Relaxed point defects in KBiO3 (R-3)

Each is one defect in a periodic cell, named by the atoms that it adds and removes. Nearby atoms may have rearranged, and its site needn't be the most stable one. Unless it was free, the lattice is the bulk crystal's, which may come from another functional.

One O vacancy (Bi12K12O35, charge +1, atomic moments summing to 0.8 μB), loosely relaxed in r2SCAN+rVV10:
59
Lattice="-2.8371 -8.1901 6.0297 -8.5114 1.638 6.0297 -8.5114 -1.638 -6.0297" pbc="T T T"
O -10.479 -1.411 -4.276
Bi -8.726 -1.762 -3.295
O -12.514 -1.361 -1.781
O -9.672 -6.223 -1.721
O -8.796 -3.19 -1.741
K -11.249 -3.293 -0.504
K -5.76 -3.217 -0.481
K -2.888 -1.813 0.397
K -11.307 -6.561 0.49
K -14.119 -1.635 0.464
K -8.578 -1.591 0.519
O -13.001 -3.628 1.74
O -16.453 -1.774 1.734
O -13.038 0.414 1.747
O -13.553 -6.661 1.819
O -7.939 -6.545 1.789
O -15.908 -4.656 1.826
O -10.236 -4.536 1.758
O -4.542 -4.508 1.769
O -7.329 -3.52 1.769
O -10.809 -1.67 1.752
O -5.114 -1.638 1.762
O -7.436 0.366 1.79
O -10.228 -8.624 1.914
Bi -14.129 -4.949 2.917
Bi -8.507 -4.832 2.918
Bi -11.342 -0.002 2.919
Bi -5.699 0.017 2.928
Bi -2.836 -4.905 2.966
Bi -14.241 -8.183 3.129
Bi -8.451 -8.103 3.091
Bi -16.959 -3.353 3.132
Bi -11.358 -3.265 3.066
Bi -5.652 -3.244 3.087
O -12.393 -8.612 4.156
O -9.117 -6.416 4.242
O -12.476 -4.631 4.215
O -6.828 -4.587 4.214
O -15.195 -3.62 4.226
O -3.919 -3.597 4.249
O -9.607 -3.534 4.205
O -12.033 -1.605 4.167
O -6.234 -1.58 4.236
O -9.68 0.268 4.24
O -6.763 -8.596 4.301
O -14.704 -6.503 4.288
O -3.423 -6.498 4.277
K -16.993 -6.565 5.562
K -11.401 -6.545 5.576
K -5.723 -6.542 5.584
K -8.461 -1.648 5.575
K -14.159 -4.874 6.504
K -8.566 -4.885 6.46
O -13.014 -6.824 7.839
O -7.411 -6.755 7.88
O -10.773 -4.937 7.856
O -10.144 -1.919 7.892
Bi -11.359 -6.541 9.157
O -9.619 -6.899 10.295

One Bi vacancy (Bi11K12O36, charge -5), relaxed in r2SCAN+rVV10:
59
Lattice="-2.8371 -8.1901 6.0297 -8.5114 1.638 6.0297 -8.5114 -1.638 -6.0297" pbc="T T T"
O -9.651 -6.483 -1.963
O -12.606 -1.316 -1.789
O -9.054 -3.719 -1.3
O -6.516 -1.021 -1.314
K -5.744 -3.266 -0.466
K -11.362 -3.153 -0.463
K -8.504 -1.682 0.19
K -11.325 -6.704 0.417
K -2.71 -1.56 0.444
K -14.395 -1.521 0.501
O -13.284 -9.344 1.621
O -9.94 -8.335 1.705
O -16.578 -1.837 1.691
O -13.523 -6.522 1.755
O -16.011 -4.65 1.81
O -10.268 -4.65 1.786
O -4.675 -4.589 1.819
O -13.048 -3.489 1.787
O -7.355 -3.451 1.82
O -10.668 -1.738 1.824
O -5.005 -1.643 1.823
O -13.06 0.243 1.796
O -7.449 0.288 1.796
O -7.663 -6.539 1.887
Bi -14.238 -4.937 2.869
Bi -8.462 -4.909 2.888
Bi -2.857 -4.927 2.888
Bi -11.347 -0.041 2.903
Bi -5.66 0.091 2.906
Bi -14.027 -8.252 3.116
Bi -11.354 -3.321 3.079
Bi -5.667 -3.196 3.116
Bi -17.047 -3.147 3.125
Bi -8.571 -8.241 3.153
O -6.603 -8.442 4.122
O -14.807 -6.51 4.145
O -3.575 -6.53 4.146
O -12.46 -4.708 4.18
O -15.186 -3.626 4.193
O -9.59 -3.584 4.189
O -3.914 -3.587 4.236
O -11.941 -1.633 4.239
O -6.299 -1.515 4.218
O -9.629 0.206 4.185
O -8.984 -6.397 4.253
O -6.858 -4.454 4.292
O -12.782 -8.527 4.647
K -11.241 -6.743 5.465
K -16.906 -6.525 5.597
K -5.823 -6.457 5.596
K -8.512 -1.704 5.608
K -14.058 -4.974 6.397
K -8.625 -4.864 6.475
O -10.91 -4.995 7.715
O -13.001 -6.925 7.755
O -10.294 -1.954 7.779
O -7.453 -6.67 7.88
Bi -11.391 -6.569 9.085
O -9.661 -6.794 10.24

One Bi vacancy (Bi11K12O36, charge -4, atomic moments summing to 0.8 μB), loosely relaxed in r2SCAN+rVV10:
59
Lattice="-2.8371 -8.1901 6.0297 -8.5114 1.638 6.0297 -8.5114 -1.638 -6.0297" pbc="T T T"
O -10.42 -1.212 -4.365
O -12.629 -1.285 -1.771
O -9.056 -3.674 -1.328
O -6.562 -1.005 -1.321
K -5.762 -3.248 -0.471
K -11.371 -3.133 -0.463
K -8.503 -1.682 0.249
K -11.329 -6.669 0.418
K -2.756 -1.617 0.417
K -14.396 -1.534 0.506
O -9.968 -8.334 1.707
O -13.583 -6.546 1.744
O -16.632 -1.792 1.717
O -10.253 -4.635 1.788
O -4.657 -4.579 1.81
O -15.972 -4.539 1.774
O -13.033 -3.496 1.781
O -7.339 -3.46 1.828
O -10.671 -1.728 1.828
O -5.005 -1.642 1.835
O -13.073 0.24 1.794
O -7.436 0.295 1.787
O -7.674 -6.547 1.883
Bi -14.213 -4.911 2.868
Bi -8.449 -4.914 2.896
Bi -2.861 -4.939 2.882
Bi -11.364 -0.038 2.901
Bi -5.673 0.075 2.915
Bi -14.084 -8.223 3.135
Bi -8.59 -8.234 3.146
Bi -11.336 -3.318 3.083
Bi -5.654 -3.207 3.124
Bi -17.068 -3.192 3.167
O -6.631 -8.461 4.134
O -14.812 -6.485 4.149
O -3.57 -6.53 4.14
O -18.16 -4.873 4.071
O -12.453 -4.718 4.169
O -15.195 -3.633 4.198
O -9.575 -3.585 4.195
O -3.887 -3.582 4.229
O -11.944 -1.641 4.238
O -6.29 -1.522 4.23
O -9.644 0.223 4.182
O -8.964 -6.392 4.267
O -6.833 -4.468 4.297
O -12.75 -8.572 4.575
K -11.226 -6.75 5.461
K -16.91 -6.54 5.625
K -5.8 -6.479 5.565
K -8.532 -1.679 5.577
K -14.059 -4.961 6.407
K -8.585 -4.846 6.492
O -13.005 -6.931 7.747
O -10.89 -4.998 7.715
O -10.266 -1.972 7.783
O -7.391 -6.731 7.851
Bi -11.398 -6.569 9.074
O -9.659 -6.793 10.225

One interstitial Bi atom (Bi13K12O36, charge +5), loosely relaxed in r2SCAN+rVV10:
61
Lattice="-2.8371 -8.1901 6.0297 -8.5114 1.638 6.0297 -8.5114 -1.638 -6.0297" pbc="T T T"
O -10.431 -1.251 -4.244
Bi -8.578 -1.573 -3.195
O -6.76 -1.446 -2.082
O -9.654 -6.161 -1.9
O -9.181 -3.155 -1.887
O -12.509 -1.018 -1.85
K -5.742 -3.412 -0.481
K -11.465 -3.023 -0.495
K -5.646 -0.065 -0.068
K -2.676 -1.706 0.454
K -11.059 -6.154 0.571
K -8.591 -1.892 0.551
K -14.26 -1.482 0.627
O -10.286 -8.497 1.552
O -16.027 -4.727 1.642
O -16.7 -1.633 1.592
O -13.507 -6.467 1.685
O -4.58 -4.496 1.811
O -12.943 -3.468 1.753
O -8.083 -6.3 1.853
O -10.798 -1.525 1.863
O -4.955 -1.534 1.917
O -7.398 0.174 1.875
O -10.111 -4.213 2.201
O -7.347 -3.471 2.509
Bi -8.613 -8.131 2.797
Bi -2.771 -4.891 2.831
Bi -14.109 -4.807 2.823
Bi -11.41 0.215 2.849
Bi -14.099 -7.987 3.035
Bi -17.121 -3.147 2.975
Bi -5.671 0.102 3.098
Bi -5.445 -3.114 3.209
Bi -11.459 -3.022 3.23
Bi -8.573 -4.955 3.402
O -15.291 -3.436 3.877
O -6.847 -8.26 4.013
O -3.282 -6.493 4.004
O -12.392 -8.433 4.159
O -9.416 -6.692 4.179
O -14.681 -6.325 4.165
O -9.8 0.444 4.22
O -12.642 -4.331 4.319
O -3.784 -3.65 4.287
O -12.042 -1.327 4.259
O -5.931 -1.523 4.463
O -9.665 -3.884 4.97
O -7.192 -4.884 5.086
K -17.043 -6.526 5.341
K -8.414 -1.453 5.322
K -5.293 -6.596 5.519
K -11.609 -6.385 5.512
K -14.379 -4.874 6.52
Bi -8.52 -4.647 6.719
O -15.837 -7.584 7.546
O -10.082 -2.153 7.567
O -12.947 -6.703 7.752
O -7.645 -6.356 7.836
O -10.351 -4.998 7.765
Bi -11.342 -6.638 9.079
O -9.737 -6.969 10.384

One interstitial Bi atom (Bi13K12O36, charge +4, atomic moments summing to 0.9 μB), loosely relaxed in r2SCAN+rVV10:
61
Lattice="-2.8371 -8.1901 6.0297 -8.5114 1.638 6.0297 -8.5114 -1.638 -6.0297" pbc="T T T"
O -10.345 -1.189 -4.306
Bi -8.548 -1.559 -3.189
O -6.77 -1.364 -1.989
O -9.715 -6.131 -1.86
O -9.196 -3.118 -1.883
O -12.441 -1.127 -1.862
K -5.756 -3.458 -0.396
K -11.465 -3.15 -0.437
K -5.59 -0.169 -0.011
K -8.648 -1.701 0.448
K -11.17 -6.303 0.518
K -2.716 -1.63 0.454
K -14.211 -1.455 0.604
O -10.21 -8.478 1.627
O -16.613 -1.634 1.65
O -13.592 -6.444 1.671
O -16.085 -4.738 1.703
O -8.131 -6.353 1.78
O -13.003 -3.426 1.833
O -4.689 -4.62 1.907
O -10.757 -1.594 1.92
O -7.348 0.214 1.864
O -4.97 -1.656 1.999
O -10.279 -4.359 2.07
O -7.371 -3.431 2.127
Bi -8.542 -8.102 2.885
Bi -2.839 -4.868 2.866
Bi -14.164 -4.799 2.857
Bi -11.348 0.164 2.885
Bi -14.12 -8.009 3.009
Bi -17.155 -3.149 3.008
Bi -5.647 0.002 3.126
Bi -8.571 -4.83 3.172
Bi -5.639 -3.25 3.314
Bi -11.431 -3.089 3.295
O -15.359 -3.485 3.979
O -12.374 -8.377 4.12
O -6.77 -8.286 4.065
O -3.254 -6.502 4.079
O -14.73 -6.37 4.157
O -9.732 0.447 4.23
O -9.092 -6.523 4.332
O -3.878 -3.67 4.316
O -12.036 -1.355 4.285
O -12.678 -4.385 4.351
O -6.049 -1.559 4.489
O -6.981 -4.488 4.616
O -9.704 -3.717 4.661
K -17.065 -6.474 5.392
K -8.463 -1.45 5.432
K -5.39 -6.476 5.466
K -11.492 -6.382 5.49
K -14.359 -4.967 6.527
Bi -8.481 -4.733 6.678
O -15.805 -7.59 7.622
O -10.192 -2.021 7.649
O -12.895 -6.775 7.741
O -7.551 -6.48 7.815
O -10.386 -4.944 7.786
Bi -11.288 -6.6 9.076
O -9.654 -6.939 10.357

O in place of one K atom (Bi12K11O37, charge +3), loosely relaxed in r2SCAN+rVV10:
60
Lattice="-2.8371 -8.1901 6.0297 -8.5114 1.638 6.0297 -8.5114 -1.638 -6.0297" pbc="T T T"
O -10.353 -1.296 -4.345
O -8.191 -3.315 -3.88
Bi -8.606 -1.382 -3.236
O -7.009 -1.322 -1.882
O -9.653 -6.265 -1.818
O -12.668 -1.302 -1.825
O -9.848 -0.563 -1.786
O -4.033 -0.5 -1.738
K -5.68 -3.148 -0.544
K -11.144 -2.995 -0.514
O -8.411 -2.592 -0.221
K -11.371 -6.472 0.344
K -2.863 -1.755 0.478
K -14.367 -1.717 0.523
O -8.306 -2.263 0.991
O -15.757 -4.605 1.587
O -10.163 -8.393 1.698
O -13.552 -6.699 1.725
O -10.177 -4.578 1.682
O -12.902 -3.606 1.682
O -7.569 -3.192 1.709
O -7.834 -6.622 1.785
O -4.619 -4.448 1.766
O -10.595 -1.699 1.831
O -5.151 -1.616 1.776
O -13.135 0.228 1.793
O -7.614 0.211 1.871
Bi -14.028 -4.979 2.811
Bi -8.582 -5.04 2.919
Bi -2.857 -4.955 2.866
Bi -16.922 -3.585 2.946
Bi -11.358 -0.049 2.934
Bi -5.819 0.051 2.913
Bi -14.346 -8.2 3.022
Bi -11.288 -3.312 3.046
Bi -8.485 -8.253 3.067
Bi -5.498 -3.132 3.173
O -6.795 -4.586 3.93
O -14.804 -6.466 4.121
O -12.379 -4.761 4.124
O -15.184 -3.607 4.082
O -9.109 -6.593 4.217
O -3.499 -6.438 4.212
O -9.547 -3.676 4.184
O -3.714 -3.457 4.159
O -11.923 -1.683 4.194
O -6.271 -1.577 4.278
O -9.789 0.359 4.315
K -8.581 -1.628 5.449
K -5.805 -6.587 5.48
K -11.402 -6.922 5.611
K -16.971 -6.597 5.563
K -14.063 -4.872 6.38
K -8.635 -4.906 6.423
O -10.084 -2.14 7.694
O -7.486 -6.827 7.76
O -10.865 -5.016 7.783
O -13.153 -6.794 7.873
Bi -11.474 -6.55 9.156
O -9.716 -6.855 10.274

O in place of one K atom (Bi12K11O37, charge -1), loosely relaxed in r2SCAN+rVV10:
60
Lattice="-2.8371 -8.1901 6.0297 -8.5114 1.638 6.0297 -8.5114 -1.638 -6.0297" pbc="T T T"
O -10.382 -1.394 -4.273
Bi -8.575 -1.637 -3.195
O -6.909 -1.31 -1.956
O -9.536 -6.314 -1.907
O -9.053 -3.285 -1.926
O -12.541 -1.277 -1.733
K -11.003 -2.964 -0.36
K -6.075 -3.038 -0.348
K -11.331 -6.378 0.408
K -2.907 -1.798 0.446
K -14.138 -1.732 0.505
O -7.827 -0.688 0.83
O -10.295 -8.43 1.678
O -13.625 -6.634 1.714
O -7.974 -6.548 1.741
O -15.817 -4.524 1.661
O -16.475 -1.65 1.651
O -13.165 0.367 1.727
O -4.537 -4.656 1.822
O -12.906 -3.622 1.752
O -10.232 -4.528 1.852
O -7.296 -3.542 1.915
O -4.99 -1.771 1.9
O -10.724 -1.631 1.92
O -7.705 -0.286 2.126
Bi -2.743 -4.952 2.888
Bi -14.121 -4.919 2.864
Bi -14.244 -8.194 3.039
Bi -8.611 -8.136 2.997
Bi -8.493 -4.875 2.964
Bi -16.945 -3.278 2.971
Bi -5.644 -0.118 3.022
Bi -11.481 0.01 2.955
Bi -5.585 -3.367 3.186
Bi -11.332 -3.253 3.168
O -12.515 -8.554 4.148
O -14.817 -6.482 4.149
O -15.182 -3.543 4.112
O -6.924 -8.522 4.214
O -9.162 -6.477 4.198
O -12.47 -4.702 4.209
O -3.731 -3.56 4.185
O -12.126 -1.61 4.244
O -3.363 -6.473 4.27
O -6.781 -4.721 4.289
O -9.579 -3.573 4.305
O -9.884 0.396 4.349
O -6.902 1.112 4.279
O -6.095 -1.718 4.385
K -8.458 -1.518 5.445
K -17.082 -6.668 5.501
K -11.427 -6.715 5.597
K -5.65 -6.703 5.559
K -14.227 -4.857 6.406
K -8.493 -4.874 6.47
O -10.087 -2.063 7.686
O -7.455 -6.875 7.83
O -10.717 -5.085 7.839
O -13.153 -6.773 7.894
Bi -11.473 -6.571 9.195

O in place of one K atom (Bi12K11O37, charge +2, atomic moments summing to 0.9 μB), loosely relaxed in r2SCAN+rVV10:
60
Lattice="-2.8371 -8.1901 6.0297 -8.5114 1.638 6.0297 -8.5114 -1.638 -6.0297" pbc="T T T"
O -10.43 -1.376 -4.228
Bi -8.62 -1.632 -3.135
O -9.52 -6.301 -1.93
O -8.999 -3.296 -1.867
O -6.998 -1.2 -1.82
O -12.588 -1.281 -1.722
K -5.919 -3.093 -0.498
K -11.035 -3.01 -0.397
K -11.342 -6.384 0.388
K -14.207 -1.816 0.497
K -2.891 -1.786 0.463
O -15.754 -4.431 1.597
O -10.307 -8.464 1.706
O -7.915 -6.652 1.744
O -13.636 -6.639 1.711
O -4.464 -4.574 1.731
O -16.503 -1.598 1.674
O -10.133 -4.527 1.78
O -12.795 -3.602 1.792
O -7.232 -3.611 1.776
O -5.111 -1.691 1.766
O -9.962 -1.414 1.81
O -13.163 0.262 1.768
O -7.983 -0.268 1.85
O -8.691 -1.356 2.321
Bi -14.138 -4.936 2.837
Bi -8.383 -4.93 2.894
Bi -2.714 -4.845 2.861
Bi -8.675 -8.149 3.032
Bi -16.907 -3.253 2.969
Bi -5.613 -0.115 2.997
Bi -11.492 0.155 2.975
Bi -14.263 -8.177 3.075
Bi -5.572 -3.341 3.086
Bi -11.262 -3.514 3.222
O -11.864 -1.648 3.976
O -14.875 -6.468 4.127
O -15.125 -3.543 4.082
O -3.734 -3.428 4.108
O -12.583 -8.591 4.223
O -9.14 -6.434 4.174
O -12.457 -4.85 4.225
O -6.718 -4.694 4.219
O -9.473 -3.581 4.242
O -6.225 -1.679 4.244
O -6.974 -8.553 4.269
O -3.434 -6.331 4.273
O -9.863 0.466 4.326
K -17.097 -6.691 5.507
K -8.506 -1.495 5.466
K -11.316 -6.887 5.633
K -5.721 -6.667 5.608
K -14.21 -4.817 6.368
K -8.484 -4.807 6.468
O -10.028 -2.046 7.647
O -7.531 -6.868 7.838
O -10.752 -5.07 7.84
O -13.162 -6.696 7.89
Bi -11.548 -6.393 9.231
O -9.772 -7.05 10.085

O in place of one Bi atom (Bi11K12O37, charge +1, atomic moments summing to 3.4 μB), loosely relaxed in r2SCAN+rVV10:
60
Lattice="-2.8371 -8.1901 6.0297 -8.5114 1.638 6.0297 -8.5114 -1.638 -6.0297" pbc="T T T"
O -9.998 -1.847 -4.24
O -7.36 -2.113 -3.565
Bi -8.537 -4.873 -2.622
O -12.591 -1.401 -1.676
O -9.755 -6.275 -1.626
O -8.86 -3.187 -1.564
O -7.016 -0.772 -1.478
K -5.899 -3.117 -0.549
K -11.289 -3.377 -0.436
K -3.051 -1.918 0.422
K -14.063 -1.645 0.435
K -11.292 -6.741 0.6
K -8.515 -1.62 0.606
O -1.13 0.15 0.654
O -10.098 -9.176 1.723
O -7.338 -3.673 1.717
O -8.2 -6.633 1.787
O -13.642 -6.545 1.832
O -4.523 -4.418 1.765
O -13.089 -3.539 1.848
O -10.847 -1.675 1.777
O -16.285 -1.554 1.756
O -5.212 -1.613 1.766
O -7.381 0.474 1.79
O -10.347 -4.605 1.85
O -13.141 0.368 1.943
O -16.039 -4.439 1.953
Bi -8.578 -4.828 2.945
Bi -14.222 -4.916 2.979
Bi -2.866 -4.852 3.014
Bi -11.307 -0.002 2.96
Bi -5.669 0.062 2.982
Bi -11.431 -3.258 3.133
Bi -5.711 -3.213 3.083
Bi -14.073 -8.206 3.335
Bi -8.404 -8.095 3.265
O -6.91 -4.535 4.219
O -9.635 -3.5 4.228
O -12.049 -1.559 4.218
O -6.374 -1.568 4.2
O -9.642 0.239 4.228
O -6.666 -8.463 4.322
O -3.525 -6.49 4.252
O -12.511 -4.636 4.27
O -4.03 -3.628 4.311
O -14.726 -6.483 4.355
O -9.017 -6.406 4.357
O -15.229 -3.656 4.376
K -16.957 -6.588 5.601
K -11.373 -6.551 5.593
K -5.795 -6.327 5.614
K -8.515 -1.625 5.69
K -8.465 -4.885 6.637
K -14.24 -4.788 6.608
O -13.035 -6.824 7.833
O -10.778 -4.866 7.881
O -7.168 -6.859 7.964
O -10.165 -1.747 8.059
Bi -11.355 -6.503 9.165
O -9.64 -6.843 10.324

O in place of one Bi atom (Bi11K12O37, charge +3), loosely relaxed in r2SCAN+rVV10:
60
Lattice="-2.8371 -8.1901 6.0297 -8.5114 1.638 6.0297 -8.5114 -1.638 -6.0297" pbc="T T T"
O -7.611 -1.771 -3.366
O -9.912 -0.964 -3.291
O -9.914 -3.047 -2.205
O -6.769 -1.592 -2.16
O -9.64 -1.676 -2.071
O -12.543 -1.366 -1.892
O -9.802 -5.983 -1.674
K -5.487 -3.328 -0.451
K -11.657 -3.41 -0.354
K -14.079 -1.503 0.318
K -8.485 -1.727 0.374
K -2.717 -1.347 0.638
K -11.339 -6.735 0.651
O -8.133 -6.632 1.639
O -9.988 -8.999 1.724
O -7.399 -3.661 1.725
O -5.097 -1.8 1.742
O -7.46 0.305 1.716
O -13.784 -6.496 1.786
O -10.408 -4.603 1.807
O -4.58 -4.643 1.797
O -15.998 -4.358 1.823
O -10.671 -1.705 1.837
O -12.885 0.384 1.763
O -13.108 -3.38 1.896
O -15.915 -1.467 2.116
Bi -5.739 -0.139 2.815
Bi -8.625 -4.956 2.858
Bi -8.272 -8.185 3.04
Bi -14.55 -8.015 3.04
Bi -2.849 -4.869 2.962
Bi -14.274 -4.732 2.967
Bi -11.162 -0.005 2.976
Bi -5.748 -3.382 3.066
Bi -11.375 -3.244 3.154
Bi -17.116 -3.129 3.167
O -9.181 -6.68 4.123
O -6.953 -4.749 4.145
O -6.299 -1.664 4.185
O -6.66 -8.539 4.282
O -3.202 -6.498 4.313
O -14.878 -6.395 4.273
O -12.638 -4.543 4.287
O -9.68 -3.781 4.282
O -4.091 -3.764 4.305
O -11.742 -1.541 4.334
O -9.544 0.387 4.294
O -15.428 -3.519 4.351
K -17.18 -6.437 5.461
K -5.557 -6.435 5.454
K -8.592 -1.716 5.514
K -11.342 -6.43 5.576
K -14.27 -4.934 6.532
K -8.429 -4.875 6.473
O -7.335 -7.036 7.606
O -10.671 -4.87 7.845
O -10.179 -1.843 7.828
O -12.948 -6.784 7.853
Bi -11.247 -6.497 9.107
O -9.437 -6.863 10.114

O in place of one Bi atom (Bi11K12O37, charge -1), loosely relaxed in r2SCAN+rVV10:
60
Lattice="-2.8371 -8.1901 6.0297 -8.5114 1.638 6.0297 -8.5114 -1.638 -6.0297" pbc="T T T"
O -8.305 -2.924 -4.417
O -8.507 -1.606 -3.865
Bi -8.649 -4.752 -2.789
O -9.676 -6.344 -1.824
O -12.49 -1.32 -1.749
O -9.277 -3.297 -1.636
O -6.575 -1.41 -1.598
K -5.568 -3.398 -0.387
K -11.481 -3.328 -0.383
K -8.497 -1.594 0.174
K -11.319 -6.695 0.54
K -14.37 -1.616 0.508
K -2.743 -1.442 0.47
O -12.61 -9.274 1.596
O -10.262 -8.935 1.651
O -7.22 0.341 1.699
O -8.248 -6.772 1.783
O -13.701 -6.482 1.762
O -15.996 -4.189 1.766
O -7.398 -3.69 1.809
O -4.99 -1.812 1.833
O -10.687 -1.746 1.82
O -13.058 0.294 1.787
O -10.376 -4.677 1.893
O -4.649 -4.75 1.861
O -13.085 -3.46 1.858
Bi -2.83 -4.957 2.934
Bi -14.303 -4.814 2.942
Bi -5.538 -0.074 2.917
Bi -11.261 -0.004 2.873
Bi -8.588 -5.008 2.979
Bi -5.706 -3.362 3.124
Bi -8.499 -8.344 3.238
Bi -14.063 -8.128 3.189
Bi -11.388 -3.275 3.157
O -6.551 -8.407 4.107
O -15.019 -6.448 4.092
O -9.55 0.237 4.142
O -3.336 -6.609 4.2
O -6.254 -1.634 4.221
O -8.969 -6.564 4.349
O -6.911 -4.627 4.287
O -12.642 -4.549 4.29
O -3.99 -3.753 4.298
O -9.678 -3.734 4.317
O -15.361 -3.579 4.299
O -11.839 -1.541 4.275
O -12.499 -8.234 4.365
K -5.562 -6.459 5.5
K -8.604 -1.717 5.522
K -17.095 -6.629 5.567
K -11.249 -6.389 5.556
K -14.361 -5.05 6.517
K -8.286 -4.951 6.666
O -6.991 -7.102 7.747
O -12.899 -6.899 7.725
O -10.657 -4.953 7.798
O -10.278 -1.852 7.871
Bi -11.234 -6.603 9.045
O -9.502 -6.932 10.194

O in place of one Bi atom (Bi11K12O37, charge -3), loosely relaxed in r2SCAN+rVV10:
60
Lattice="-2.8371 -8.1901 6.0297 -8.5114 1.638 6.0297 -8.5114 -1.638 -6.0297" pbc="T T T"
O -8.703 -3.147 -4.483
O -10.224 -1.345 -4.43
O -8.873 -1.798 -4.102
Bi -8.71 -4.779 -2.82
O -9.689 -6.434 -1.887
O -12.488 -1.263 -1.718
O -9.243 -3.462 -1.445
O -6.318 -1.294 -1.421
K -5.663 -3.442 -0.356
K -11.526 -3.265 -0.362
K -8.437 -1.549 0.13
K -2.901 -1.635 0.327
K -11.303 -6.792 0.528
K -14.624 -1.435 0.686
O -9.826 -8.502 1.7
O -13.679 -6.494 1.697
O -16.01 -4.248 1.727
O -12.911 0.251 1.697
O -13.102 -3.42 1.834
O -10.568 -1.817 1.843
O -7.24 0.311 1.772
O -7.734 -6.53 1.866
O -10.33 -4.727 1.88
O -4.73 -4.714 1.912
O -7.413 -3.442 1.93
O -4.959 -1.749 1.928
Bi -11.236 -0.064 2.838
Bi -2.895 -4.986 2.938
Bi -14.299 -4.833 2.872
Bi -8.495 -4.961 2.97
Bi -5.55 -0.002 2.989
Bi -14.041 -8.155 3.141
Bi -11.366 -3.331 3.119
Bi -8.457 -8.308 3.151
Bi -5.7 -3.273 3.204
O -6.459 -8.422 4.029
O -14.966 -6.452 4.038
O -3.452 -6.624 4.192
O -12.607 -4.635 4.214
O -15.358 -3.615 4.234
O -11.88 -1.617 4.229
O -9.539 0.185 4.152
O -8.871 -6.515 4.323
O -9.69 -3.764 4.326
O -3.959 -3.719 4.323
O -6.208 -1.539 4.333
O -12.499 -8.231 4.361
O -6.907 -4.476 4.392
K -11.145 -6.457 5.507
K -5.7 -6.483 5.51
K -8.596 -1.766 5.506
K -16.921 -6.501 5.611
K -14.127 -5.11 6.44
K -8.384 -4.908 6.649
O -12.82 -6.995 7.695
O -7.157 -6.962 7.8
O -10.757 -4.985 7.782
O -10.366 -1.959 7.826
Bi -11.259 -6.617 9.072
O -9.524 -6.823 10.239

O in place of one Bi atom (Bi11K12O37, charge +2, atomic moments summing to 0.9 μB), loosely relaxed in r2SCAN+rVV10:
60
Lattice="-2.8371 -8.1901 6.0297 -8.5114 1.638 6.0297 -8.5114 -1.638 -6.0297" pbc="T T T"
O -7.73 -1.689 -3.437
O -10.039 -2.789 -2.686
O -6.831 -1.547 -2.106
O -12.557 -1.388 -1.854
O -9.803 -6.079 -1.726
O -9.796 -1.786 -1.728
K -5.493 -3.331 -0.467
K -11.449 -3.424 -0.433
K -14.055 -1.639 0.304
K -11.388 -6.643 0.533
K -8.355 -1.673 0.478
K -2.757 -1.416 0.598
O -8.071 -6.667 1.703
O -7.38 -3.702 1.729
O -5.146 -1.779 1.711
O -7.382 0.387 1.674
O -10.134 -8.746 1.806
O -13.723 -6.546 1.801
O -4.621 -4.653 1.802
O -10.329 -4.65 1.797
O -15.976 -4.353 1.779
O -13.026 -3.498 1.802
O -10.657 -1.745 1.802
O -12.977 0.316 1.781
O -15.946 -1.2 1.945
Bi -5.7 -0.099 2.822
Bi -8.577 -4.983 2.899
Bi -2.858 -4.886 2.927
Bi -14.274 -4.762 2.923
Bi -11.203 -0.051 2.93
Bi -8.321 -8.222 3.085
Bi -14.45 -8.035 3.13
Bi -5.739 -3.36 3.068
Bi -11.355 -3.304 3.115
Bi -17.128 -3.108 3.154
O -12.462 -8.713 3.687
O -6.339 -1.639 4.146
O -9.094 -6.661 4.21
O -14.964 -6.384 4.224
O -6.935 -4.685 4.203
O -12.605 -4.601 4.237
O -9.566 0.336 4.237
O -6.666 -8.588 4.273
O -3.293 -6.523 4.262
O -9.662 -3.779 4.273
O -4.066 -3.714 4.276
O -15.329 -3.542 4.311
O -11.77 -1.593 4.277
K -11.377 -6.551 5.492
K -17.201 -6.483 5.51
K -5.616 -6.463 5.452
K -8.602 -1.732 5.516
K -14.251 -4.954 6.504
K -8.458 -4.914 6.528
O -7.223 -7.059 7.642
O -12.967 -6.864 7.794
O -10.749 -4.91 7.793
O -10.236 -1.898 7.781
Bi -11.279 -6.516 9.075
O -9.482 -6.874 10.127

O in place of one Bi atom (Bi11K12O37, charge +4, atomic moments summing to 0.9 μB), loosely relaxed in r2SCAN+rVV10:
60
Lattice="-2.8371 -8.1901 6.0297 -8.5114 1.638 6.0297 -8.5114 -1.638 -6.0297" pbc="T T T"
O -7.652 -1.82 -3.297
O -9.923 -2.912 -2.334
O -9.746 -1.599 -2.157
O -6.809 -1.643 -2.114
O -12.516 -1.361 -1.916
O -9.783 -5.955 -1.639
K -5.438 -3.341 -0.452
K -11.613 -3.408 -0.371
K -14.112 -1.519 0.321
K -8.457 -1.754 0.372
K -2.722 -1.364 0.618
K -11.325 -6.742 0.697
O -8.162 -6.666 1.651
O -7.37 -3.694 1.709
O -5.094 -1.811 1.742
O -7.494 0.292 1.722
O -10.072 -9.049 1.79
O -13.764 -6.528 1.821
O -10.379 -4.578 1.784
O -4.542 -4.629 1.8
O -15.924 -4.456 1.793
O -10.662 -1.66 1.808
O -12.929 0.363 1.788
O -13.059 -3.371 1.863
O -15.968 -1.524 2.169
O -12.833 -9.076 2.706
Bi -8.609 -4.974 2.849
Bi -5.769 -0.166 2.799
Bi -14.177 -4.721 2.95
Bi -14.707 -7.931 3.047
Bi -2.85 -4.882 2.998
Bi -11.168 0.024 2.969
Bi -8.302 -8.206 3.07
Bi -5.746 -3.402 3.07
Bi -17.051 -3.295 3.112
Bi -11.318 -3.206 3.131
O -9.22 -6.69 4.125
O -6.926 -4.798 4.131
O -6.292 -1.68 4.186
O -6.681 -8.549 4.3
O -14.922 -6.312 4.282
O -12.594 -4.499 4.286
O -9.633 -3.758 4.255
O -4.073 -3.752 4.31
O -15.389 -3.501 4.308
O -11.703 -1.528 4.325
O -9.545 0.409 4.299
O -3.155 -6.496 4.351
K -17.233 -6.473 5.517
K -5.525 -6.468 5.469
K -8.586 -1.703 5.5
K -11.368 -6.408 5.61
K -8.458 -4.902 6.414
K -14.3 -4.893 6.552
O -7.385 -7.029 7.587
O -10.143 -1.83 7.848
O -12.963 -6.724 7.884
O -10.636 -4.853 7.876
Bi -11.239 -6.492 9.12
O -9.401 -6.861 10.09
